Relaxed structures from a DFT study of MoCl2 adsorbed on Mo(110) precovered with 6.2 I per nm²

They can include metastable forms and reference structures, such as a clean host or a free molecule. Learned potentials proposed many of the starting structures, and made any amorphous part.

A slab (Cl2I7Mo65), relaxed in rev-vdW-DF2 with the first 32 atoms held:
74
Lattice="10.9074 0 0 -3.6358 10.2836 0 0 0 25" pbc="T T F"
Mo 0 0 6
Mo 2.727 0 6
Mo 5.454 0 6
Mo 8.181 0 6
Mo -0.909 2.571 6
Mo 1.818 2.571 6
Mo 4.545 2.571 6
Mo 7.272 2.571 6
Mo -1.818 5.142 6
Mo 0.909 5.142 6
Mo 3.636 5.142 6
Mo 6.363 5.142 6
Mo -2.727 7.713 6
Mo 0 7.713 6
Mo 2.727 7.713 6
Mo 5.454 7.713 6
Mo 0.909 1.285 8.226
Mo 3.636 1.285 8.226
Mo 6.363 1.285 8.226
Mo 9.089 1.285 8.226
Mo 0 3.856 8.226
Mo 2.727 3.856 8.226
Mo 5.454 3.856 8.226
Mo 8.181 3.856 8.226
Mo -0.909 6.427 8.226
Mo 1.818 6.427 8.226
Mo 4.545 6.427 8.226
Mo 7.272 6.427 8.226
Mo -1.818 8.998 8.226
Mo 0.909 8.998 8.226
Mo 3.636 8.998 8.226
Mo 6.363 8.998 8.226
Mo 2.716 0.007 10.436
Mo 9.985 2.58 10.422
Mo 0.923 5.156 10.412
Mo 4.536 10.265 10.412
Mo 5.44 0.004 10.471
Mo 1.838 2.574 10.451
Mo 4.553 2.564 10.474
Mo 7.272 2.581 10.485
Mo 3.652 5.14 10.47
Mo 6.371 5.136 10.506
Mo 9.08 5.138 10.485
Mo -2.718 7.707 10.474
Mo -0.008 7.725 10.471
Mo 2.715 7.721 10.469
Mo 5.46 7.699 10.471
Mo 7.276 10.263 10.451
Mo 0.874 1.31 12.534
Mo 9.086 1.249 12.635
Mo 6.407 1.256 12.563
Mo 0.033 3.872 12.635
Mo 2.763 3.854 12.584
Mo -0.866 6.395 12.563
Mo 4.486 6.469 12.57
Mo 6.377 8.964 12.583
Mo 0.826 9.057 12.569
Mo 3.615 1.304 12.741
Mo 8.272 3.792 12.746
Mo 1.806 6.421 12.697
Mo -1.843 9.012 12.742
Mo 3.638 9.012 12.698
Mo 5.461 3.843 12.753
Mo 7.287 6.425 12.753
Mo -0.629 2.373 14.758
I 1.993 8.231 14.948
I 1.732 0.702 15.044
I 5.304 1.924 14.99
I 1.458 4.427 15.038
I 5.498 5.753 14.998
I -1.863 7.212 14.99
I 5.4 10.002 15.037
Cl 8.327 3.753 15.204
Cl -0.516 2.284 17.189

A slab (Cl2I7Mo65), relaxed in rev-vdW-DF2 with the first 32 atoms held:
74
Lattice="10.9074 0 0 -3.6358 10.2836 0 0 0 25" pbc="T T F"
Mo 0 0 6
Mo 2.727 0 6
Mo 5.454 0 6
Mo 8.181 0 6
Mo -0.909 2.571 6
Mo 1.818 2.571 6
Mo 4.545 2.571 6
Mo 7.272 2.571 6
Mo -1.818 5.142 6
Mo 0.909 5.142 6
Mo 3.636 5.142 6
Mo 6.363 5.142 6
Mo -2.727 7.713 6
Mo 0 7.713 6
Mo 2.727 7.713 6
Mo 5.454 7.713 6
Mo 0.909 1.285 8.226
Mo 3.636 1.285 8.226
Mo 6.363 1.285 8.226
Mo 9.089 1.285 8.226
Mo 0 3.856 8.226
Mo 2.727 3.856 8.226
Mo 5.454 3.856 8.226
Mo 8.181 3.856 8.226
Mo -0.909 6.427 8.226
Mo 1.818 6.427 8.226
Mo 4.545 6.427 8.226
Mo 7.272 6.427 8.226
Mo -1.818 8.998 8.226
Mo 0.909 8.998 8.226
Mo 3.636 8.998 8.226
Mo 6.363 8.998 8.226
Mo 5.444 0.005 10.414
Mo 1.81 2.578 10.442
Mo 4.556 2.582 10.446
Mo 3.642 5.152 10.421
Mo -0.905 10.274 10.45
Mo 7.259 10.27 10.42
Mo 8.177 0 10.469
Mo -0.909 2.577 10.491
Mo 7.275 2.567 10.472
Mo -1.807 5.134 10.508
Mo 0.903 5.134 10.495
Mo 6.38 5.138 10.461
Mo -2.723 7.703 10.47
Mo 0.008 7.709 10.471
Mo 2.714 7.723 10.466
Mo 5.439 7.716 10.462
Mo 0.913 1.261 12.648
Mo 3.649 1.287 12.568
Mo 6.359 1.312 12.643
Mo 9.126 1.265 12.591
Mo 5.467 3.86 12.591
Mo 1.854 6.393 12.579
Mo 4.541 6.436 12.646
Mo 7.208 6.469 12.561
Mo -1.803 8.96 12.568
Mo 3.559 9.055 12.564
Mo 2.751 3.865 12.669
Mo 0.884 9.003 12.682
Mo 6.362 9.025 12.712
Mo 0.087 3.787 12.771
Mo 8.187 3.846 12.751
Mo -0.897 6.414 12.754
Mo 2.227 2.189 14.818
Cl 4.238 0.709 14.858
I 4.716 8.159 14.939
I 7.822 1.864 14.983
I 8.158 5.781 15.008
I 0.848 7.362 14.98
I -2.771 9.933 15.037
I 4.181 4.247 15.107
I 0.128 3.741 15.552
Cl 2.453 1.933 17.245

A slab (Cl2I7Mo65), relaxed in rev-vdW-DF2 with the first 32 atoms held:
74
Lattice="10.9074 0 0 -3.6358 10.2836 0 0 0 25" pbc="T T F"
Mo 0 0 6
Mo 2.727 0 6
Mo 5.454 0 6
Mo 8.181 0 6
Mo -0.909 2.571 6
Mo 1.818 2.571 6
Mo 4.545 2.571 6
Mo 7.272 2.571 6
Mo -1.818 5.142 6
Mo 0.909 5.142 6
Mo 3.636 5.142 6
Mo 6.363 5.142 6
Mo -2.727 7.713 6
Mo 0 7.713 6
Mo 2.727 7.713 6
Mo 5.454 7.713 6
Mo 0.909 1.285 8.226
Mo 3.636 1.285 8.226
Mo 6.363 1.285 8.226
Mo 9.089 1.285 8.226
Mo 0 3.856 8.226
Mo 2.727 3.856 8.226
Mo 5.454 3.856 8.226
Mo 8.181 3.856 8.226
Mo -0.909 6.427 8.226
Mo 1.818 6.427 8.226
Mo 4.545 6.427 8.226
Mo 7.272 6.427 8.226
Mo -1.818 8.998 8.226
Mo 0.909 8.998 8.226
Mo 3.636 8.998 8.226
Mo 6.363 8.998 8.226
Mo 2.729 0 10.449
Mo 10.893 0.029 10.445
Mo 1.843 2.558 10.447
Mo -0.026 7.714 10.437
Mo -0.897 2.585 10.452
Mo 4.55 2.575 10.466
Mo 7.273 2.564 10.488
Mo -1.799 5.132 10.451
Mo 0.91 5.145 10.473
Mo 3.618 5.148 10.451
Mo 6.364 5.142 10.477
Mo 2.713 7.703 10.458
Mo 5.441 7.711 10.473
Mo 8.182 7.702 10.46
Mo 1.827 10.264 10.461
Mo 4.544 10.276 10.46
Mo 3.711 1.259 12.525
Mo 0.074 3.828 12.52
Mo 1.749 6.475 12.544
Mo -1.909 9.048 12.529
Mo 9.116 1.322 12.633
Mo 5.4 3.908 12.574
Mo 7.318 6.362 12.575
Mo 3.612 8.977 12.627
Mo 0.934 1.257 12.736
Mo 6.457 1.293 12.746
Mo 0.904 8.991 12.726
Mo 6.314 8.958 12.681
Mo 2.745 3.851 12.756
Mo 8.176 3.887 12.771
Mo -0.932 6.434 12.761
Mo 4.54 6.399 12.757
Mo 4.736 10.185 14.587
Cl 10.452 1.145 14.839
I 2.751 1.981 14.995
I 6.425 3.141 15.01
I -0.952 4.574 14.961
I 2.8 5.71 14.97
I 6.256 7.24 14.991
I -1.078 8.28 15.008
I 2.204 9.458 15.174
Cl 4.909 10.205 17.002

A slab (I7Mo64), relaxed in rev-vdW-DF2 with the first 32 atoms held:
71
Lattice="10.9074 0 0 -3.6358 10.2836 0 0 0 25" pbc="T T F"
Mo 0 0 6
Mo 2.727 0 6
Mo 5.454 0 6
Mo 8.181 0 6
Mo -0.909 2.571 6
Mo 1.818 2.571 6
Mo 4.545 2.571 6
Mo 7.272 2.571 6
Mo -1.818 5.142 6
Mo 0.909 5.142 6
Mo 3.636 5.142 6
Mo 6.363 5.142 6
Mo -2.727 7.713 6
Mo 0 7.713 6
Mo 2.727 7.713 6
Mo 5.454 7.713 6
Mo 0.909 1.285 8.226
Mo 3.636 1.285 8.226
Mo 6.363 1.285 8.226
Mo 9.089 1.285 8.226
Mo 0 3.856 8.226
Mo 2.727 3.856 8.226
Mo 5.454 3.856 8.226
Mo 8.181 3.856 8.226
Mo -0.909 6.427 8.226
Mo 1.818 6.427 8.226
Mo 4.545 6.427 8.226
Mo 7.272 6.427 8.226
Mo -1.818 8.998 8.226
Mo 0.909 8.998 8.226
Mo 3.636 8.998 8.226
Mo 6.363 8.998 8.226
Mo 9.988 2.578 10.404
Mo 0.915 5.13 10.447
Mo 4.558 10.282 10.447
Mo 2.715 0.009 10.458
Mo 5.454 0.004 10.472
Mo 1.832 2.563 10.471
Mo 4.559 2.562 10.462
Mo 7.268 2.59 10.468
Mo 3.638 5.139 10.475
Mo 9.07 5.138 10.468
Mo 6.345 5.155 10.473
Mo -2.714 7.702 10.462
Mo -0.004 7.711 10.471
Mo 2.713 7.723 10.455
Mo 5.457 7.712 10.475
Mo -3.624 10.273 10.471
Mo 0.828 1.343 12.532
Mo 0.853 9.038 12.549
Mo 6.421 1.267 12.556
Mo 9.064 1.292 12.645
Mo 2.786 3.828 12.575
Mo 8.228 3.823 12.565
Mo -0.015 3.878 12.645
Mo -0.872 6.378 12.556
Mo 4.476 6.476 12.567
Mo 6.409 8.951 12.575
Mo 1.813 6.413 12.743
Mo 3.648 9.008 12.744
Mo 3.644 1.294 12.757
Mo 5.457 3.869 12.759
Mo 7.261 6.42 12.759
Mo -1.823 8.988 12.757
I 1.905 0.58 14.957
I 5.426 1.993 15.01
I 1.466 4.462 14.976
I 5.485 5.762 15.007
I -1.887 7.074 15.01
I 1.945 8.264 14.966
I 5.37 9.982 14.975
